Relaxed structures: amorphous Hf30Zn27Sn25Ga18 oxide

A learned potential made each cell by melting and quenching, and DFT then relaxed it at 0 K.

A cell of the glass, with its volume free (Ga6Hf11O61Sn10Zn10), relaxed in r2SCAN+rVV10:
98
Lattice="10.621 0 0 0 10.621 0 0 0 10.621" pbc="T T T"
O 10.514 7.621 0.026
O 8.505 1.877 0.277
O 2.677 5.529 0.325
Hf 8.658 8.44 0.577
Sn 4.243 4.129 0.715
O 6.594 8.375 0.739
Zn 0.944 3.546 0.945
Zn 2.632 1.322 0.964
O 6.092 0.64 1.333
O 6.208 3.404 1.275
Ga 5.488 9.499 1.712
O 1.159 9.209 1.91
O 0.97 1.635 2.049
Zn 9.507 1.552 1.95
O 3.825 2.596 2.006
Zn 2.099 6.097 1.999
O 4.309 8.003 1.983
O 3.763 10.53 1.958
O 9.252 3.486 2.541
O 4.001 5.201 2.538
O 6.853 5.869 2.515
O 8.917 8.493 2.577
O 1.458 4.393 2.662
Ga 2.899 9.078 2.735
Ga 5.211 6.586 2.784
Sn 7.255 3.863 2.937
Sn 5.219 1.286 3.136
O 10.236 6.27 3.198
O 7.346 1.818 3.395
O 2.123 7.352 3.432
Sn 0.139 8.197 3.384
Zn 8.284 6.714 3.5
O 5.852 9.932 3.552
O 9.871 0.514 3.716
Hf 3.119 3.588 3.741
O 5.344 3.383 3.937
Hf 1.333 0.975 3.99
Hf 10.387 4.333 4.023
O 3.439 1.599 4.247
O 2.211 9.771 4.388
O 8.304 4.807 4.526
O 1.275 2.929 4.599
O 4.972 7.189 4.562
Ga 3.214 6.824 4.84
Zn 6.339 8.679 4.928
Sn 8.417 1.097 5.012
O 2.994 5.032 5.215
O 7.776 7.363 5.291
O 0.084 8.499 5.33
O 9.485 2.685 5.626
O 6.528 1.205 5.746
Zn 5.601 2.943 5.732
O 0.085 5.289 5.816
O 0.941 0.696 6.046
Zn 9.027 8.43 6.333
O 2.628 7.523 6.44
Hf 8.239 5.53 6.511
Hf 1.481 9.457 6.543
O 8.776 10.351 6.538
O 6.757 4.135 6.64
O 5.919 9.326 6.709
Ga 0.242 2.246 6.794
Hf 1.758 5.174 6.886
Zn 4.356 8.324 6.948
O 4.673 2.37 7.361
Sn 5.694 0.542 7.469
O 1.615 3.283 7.459
O 3.24 9.981 7.467
O 9.259 7.021 7.611
O 6.668 6.193 7.876
O 9.341 4.563 8.002
O 3.7 5.161 7.964
O 0.335 9.476 8.246
Hf 5.677 4.389 8.316
O 10.042 1.701 8.414
O 1.342 6.267 8.548
O 7.334 1.056 8.6
Hf 9.008 10.484 8.569
Zn 3.059 2.658 8.679
O 4.703 8.02 8.875
O 7.858 8.941 9.182
Hf 10.009 6.166 9.258
Ga 3.587 9.828 9.323
O 5.076 0.281 9.414
Sn 9.114 3.159 9.441
O 7.196 3.61 9.387
Sn 3.271 6.567 9.399
Sn 6.53 7.339 9.505
O 4.84 3.027 9.748
O 2.165 0.256 10.023
O 5.197 5.722 10.108
O 2.627 8.357 10.103
O 8.248 6.592 10.341
Hf 6.453 1.845 10.407
O 10.296 4.422 10.418
Sn 0.911 9.361 10.388
O 2.454 3.009 10.484
O 9.684 10.145 10.615

A cell of the glass, with its volume free (Ga6Hf12O61Sn9Zn10), relaxed in r2SCAN+rVV10:
98
Lattice="10.6254 0 0 0 10.6254 0 0 0 10.6254" pbc="T T T"
O 7.065 1.814 0.016
O 2.113 3.387 0.117
O 9.374 0.245 0.273
O 3.71 8.404 0.51
O 6.826 9.449 0.517
Ga 5.353 1.94 0.795
O 10.328 5.533 0.824
Sn 1.917 5.025 1.136
Hf 8.882 1.913 1.218
O 5.818 6.099 1.342
O 1.96 6.985 1.438
Zn 1.429 0.457 1.797
O 8.359 3.854 1.928
Sn 4.023 7.143 2.066
O 5.351 0.646 2.249
O 5.702 3.185 2.224
O 3.567 5.083 2.406
Zn 6.96 9.795 2.37
O 10.522 1.535 2.468
O 0.959 3.97 2.511
Sn 6.704 4.892 2.748
O 7.845 1.014 2.824
Sn 9.867 4.94 2.819
O 2.306 9.615 2.833
O 5.024 8.728 2.923
O 2.683 1.581 2.99
O 8.272 6.021 3.4
Hf 3.946 0.055 3.514
Ga 6.427 2.017 3.573
O 0.104 6.608 3.646
O 10.15 9.072 3.667
Sn 1.363 8.163 3.8
Zn 9.553 0.303 3.892
O 7.522 8.65 3.854
Hf 1.22 2.549 4.019
O 3.172 7.11 3.988
O 5.664 6.083 4.111
Ga 3.352 5.245 4.271
O 7.047 3.65 4.496
O 9.925 3.652 4.481
Hf 9.096 7.552 4.621
O 5.116 1.446 4.758
Hf 5.786 8.133 4.776
O 1.808 4.488 4.934
O 0.395 0.982 5.061
O 4.326 9.653 5.257
O 8.364 1.103 5.481
O 4.495 4.344 5.481
O 2.502 2.078 5.667
O 1.65 8.438 5.741
Ga 8.831 2.882 5.784
Ga 4.195 2.592 5.947
Hf 6.359 5.023 5.984
O 7.351 6.82 5.983
O 10.172 6.271 6.202
O 9.488 8.694 6.289
O 6.761 9.375 6.291
O 4.858 7.359 6.496
Hf 0.751 4.736 6.693
Hf 3.21 8.802 6.848
Zn 5.591 0.236 6.911
Hf 1.091 1.207 6.942
O 10.463 2.982 6.92
Sn 8.533 10.344 6.929
O 7.583 3.637 7.038
O 5.083 2.056 7.471
O 2.612 4.631 7.58
O 2.516 10.498 7.587
Zn 3.786 6.111 7.775
Hf 6.637 7.737 7.796
O 10.227 0.264 7.926
O 5.663 5.344 7.907
Hf 9.89 7.44 7.928
O 7.356 0.862 8.195
O 5.091 9.399 8.19
O 2.763 7.611 8.349
O 2.046 2.262 8.489
O 8.206 8.948 8.464
O 0.136 5.477 8.582
Sn 6.665 2.7 8.713
O 8.322 6.468 8.692
Ga 3.073 3.755 9.183
Zn 3 0.696 9.274
O 0.329 8.201 9.419
O 5.771 7.361 9.564
Zn 0.02 10.027 9.735
Sn 9.273 4.961 9.838
O 4.931 3.333 9.852
O 7.314 4.359 9.883
Zn 7.829 10.464 9.862
Zn 0.733 2.201 10.027
Sn 5.569 5.419 10.056
O 3.515 5.517 10.092
O 9.654 2.989 10.188
Zn 2.059 7.689 10.154
Hf 5.141 9.3 10.201
O 4.535 0.633 10.329
O 1.487 0.431 10.522

A cell of the glass, with its volume free (Ga6Hf11O61Sn10Zn10), relaxed in r2SCAN+rVV10:
98
Lattice="10.7141 0 0 0 10.7141 0 0 0 10.7141" pbc="T T T"
O 2.168 5.67 0.016
O 5.36 2.624 0.282
O 5.991 10.689 0.314
O 7.194 7.763 0.365
O 1.779 8.544 0.391
O 8.701 5.089 0.548
O 10.252 7.464 0.668
Zn 4.112 1.231 0.797
O 9.012 10.148 0.757
Hf 1.226 2.058 1.094
O 5.677 5.066 1.155
O 4.189 7.777 1.248
O 0.745 10.644 1.233
Zn 0.776 5.935 1.45
O 0.71 3.968 1.726
Zn 5.166 9.631 1.651
Ga 5.994 3.384 1.814
Hf 5.928 6.942 1.804
O 3.541 10.489 1.925
O 2.927 2.341 2.084
Ga 8.552 5.038 2.35
Hf 2.132 9.221 2.316
O 7.727 3.341 2.471
O 10.525 1.839 2.608
Hf 9.842 10.66 2.628
O 1.388 7.18 2.811
O 6.172 8.745 2.991
O 7.324 6.207 3.184
O 5.437 2.331 3.284
O 9.966 5.378 3.477
O 4.681 6.154 3.544
O 8.019 0.497 3.58
O 9.267 8.856 3.577
Hf 0.314 3.594 3.73
O 0.895 10.191 3.685
O 2.424 4.43 3.795
O 3.212 8.497 3.905
Sn 3.489 2.41 3.983
Zn 10.33 7.312 4.125
Sn 7.352 2.348 4.233
Sn 2.678 6.395 4.193
Hf 7.493 9.378 4.378
O 3.506 0.375 4.663
O 1.528 2.119 4.785
O 9.286 2.766 4.759
Sn 6.162 5.862 4.838
O 6.575 3.98 5.175
Hf 4.374 9.215 5.322
O 6.31 7.872 5.421
Hf 1.652 0.175 5.518
O 0.949 6.823 5.53
O 5.976 10.399 5.454
O 0.674 4.34 5.61
O 3.831 3.165 5.816
O 3.673 7.065 5.915
O 8.827 6.741 6.061
O 7.216 1.748 6.289
O 0.489 9.501 6.338
O 8.199 9.527 6.414
Ga 2.031 3.261 6.522
Ga 8.971 2.459 6.575
Zn 5.361 2.645 6.847
Hf 10.247 5.479 6.76
O 3.069 9.687 6.755
O 5.88 5.879 6.892
Zn 1.647 8.098 6.882
Ga 6.732 0.024 7.233
O 8.802 4.149 7.187
Sn 7.446 7.707 7.187
O 9.991 1.179 7.285
O 2.044 1.406 7.302
Zn 9.801 9.942 7.543
Sn 3.97 6.043 7.598
O 0.57 3.526 7.788
Zn 7.158 4.675 7.901
O 5.047 0.885 7.962
O 2.903 4.394 7.975
O 2.36 7.089 8.339
O 6.458 9.02 8.309
Ga 0.549 1.668 8.543
Hf 3.257 0.152 8.617
O 5.884 3.48 8.553
O 7.718 6.367 8.655
O 10.501 5.929 8.771
O 7.656 0.573 8.858
O 0.75 10.503 9.042
O 9.227 8.715 9.153
Sn 1.258 4.621 9.327
Zn 6.246 1.73 9.51
O 4.679 6.243 9.454
O 3.816 9.249 9.468
O 0.496 2.8 10.088
Zn 5.106 4.45 10.078
O 2.721 1.358 10.16
Sn 8.893 6.708 10.179
Sn 3.208 7.495 10.194
Hf 7.411 9.681 10.15
Sn 0.008 9.324 10.504

A cell of the glass, with its volume free (Ga6Hf12O62Sn9Zn11), relaxed in r2SCAN+rVV10:
100
Lattice="10.7128 0 0 0 10.7128 0 0 0 10.7128" pbc="T T T"
O 3.515 5.35 0.013
O 2.477 8.219 0.046
O 9.729 0.374 0.157
Hf 10.697 3.675 0.246
O 1.864 2.895 0.286
O 8.995 4.894 0.29
Hf 9.469 9.023 0.271
Zn 1.819 6.432 0.463
O 3.703 0.511 0.622
Ga 1.864 1.019 0.594
O 8.142 7.445 0.642
Ga 3.819 9.28 0.751
Zn 4.819 4.608 1.14
O 10.702 7.427 1.087
O 6.703 5.234 1.201
Hf 7.534 3.334 1.384
O 9.511 2.581 1.473
O 7.944 9.966 1.566
O 5.52 2.93 1.661
O 5.051 8.226 1.725
O 0.45 4.946 1.833
Hf 9.36 6.124 1.939
O 10.524 9.721 1.939
O 1.081 1.281 2.242
Sn 6.921 8.454 2.233
Hf 9.359 0.682 2.319
O 2.797 9.398 2.497
O 2.376 6.779 2.593
O 7.503 1.681 2.715
Hf 1.055 8.424 2.71
O 8.517 4.449 3.104
O 7.999 7.068 3.166
Zn 3.997 7.633 3.274
O 3.071 4.141 3.414
O 3.829 1.278 3.462
Hf 5.671 2.055 3.504
Hf 2.079 2.275 3.697
Sn 1.42 5.38 3.661
O 10.549 6.775 3.695
Zn 6.962 5.473 4.066
O 6.341 8.982 4.1
O 9.035 9.929 4.093
O 9.841 1.521 4.184
Ga 9.497 3.338 4.223
O 5.8 3.88 4.21
Zn 3.188 10.311 4.213
O 0.603 3.675 4.276
O 4.949 6.323 4.512
O 1.008 9.039 4.668
Zn 9.091 7.845 4.782
O 1.698 0.809 5.102
O 3.85 8.711 5.087
Zn 7.42 10.357 5.06
O 6.2 1.071 5.198
Sn 4.156 4.571 5.285
Sn 10.517 10.596 5.382
O 2.265 5.852 5.548
O 3.064 2.896 5.649
O 7.458 6.765 5.621
Hf 5.682 7.869 5.732
O 8.868 3.85 5.867
Zn 2.262 8.067 5.931
O 9.512 9.068 6.392
Zn 5.238 0.49 6.703
O 5.434 4.126 6.778
Zn 8.308 5.582 6.809
O 6.37 9.507 6.862
O 0.019 1.194 6.959
Hf 2.051 1.873 6.996
O 10.161 6.313 7.107
O 3.366 0.301 7.263
O 0.879 3.699 7.283
Sn 9.69 2.982 7.463
Sn 1.318 5.711 7.55
O 5.067 7.293 7.571
O 8.035 1.806 7.693
O 1.758 7.709 7.692
Ga 9.624 7.954 7.838
O 3.182 5.187 8.134
Hf 6.397 3.219 8.201
O 8.122 4.476 8.38
O 5.58 1.375 8.474
O 7.956 7.306 8.5
O 3.107 2.516 8.674
Sn 6.332 8.685 8.759
Ga 4.537 6.134 9.019
Zn 1.653 8.978 9.184
Sn 3.872 0.658 9.268
O 10.426 8.693 9.278
O 10.021 2.548 9.386
O 5.753 4.678 9.434
Sn 8.445 1.066 9.535
O 7.849 9.84 9.517
O 1.823 0.207 9.585
Ga 2.654 4.031 9.645
O 4.745 9.578 9.65
O 0.984 5.132 9.663
Hf 7.414 5.839 9.983
O 5.807 7.159 10.018
O 7.299 2.515 10.271
